Relaxed surfaces of Ti2GaN (P63/mmc)

Miller indices refer to the conventional cell with roughly a = 3.0 Å, c = 13.3 Å. A slab's termination, or an adsorbate's site, needn't be the most stable one. Unless it was free, the lattice is the bulk crystal's, which may come from another functional.

A (0001) slab with Ga beyond the crystal's formula (Ga3N2Ti4), relaxed in r2SCAN+rVV10:
9
Lattice="2.9904 0 0 -1.4952 2.5898 0 0 0 27.9216" pbc="T T F"
Ga 0 1.727 7.333
Ti 1.495 0.863 9.491
N 0 0 10.663
Ti 0 1.727 11.808
Ga 1.495 0.863 13.961
Ti 0 1.727 16.113
N 0 0 17.258
Ti 1.495 0.863 18.431
Ga 0 1.727 20.589

A (0001) slab with NTi2 beyond the crystal's formula (Ga2N3Ti6), relaxed in r2SCAN+rVV10:
11
Lattice="2.9904 0 0 -1.4952 2.5898 0 0 0 30.2245" pbc="T T F"
Ti 1.495 0.863 7.369
N 0 0 8.496
Ti 0 1.727 9.645
Ga 1.495 0.863 11.805
Ti 0 1.727 13.956
N 0 0 15.112
Ti 1.495 0.863 16.268
Ga 0 1.727 18.42
Ti 1.495 0.863 20.579
N 0 0 21.729
Ti 0 1.727 22.855
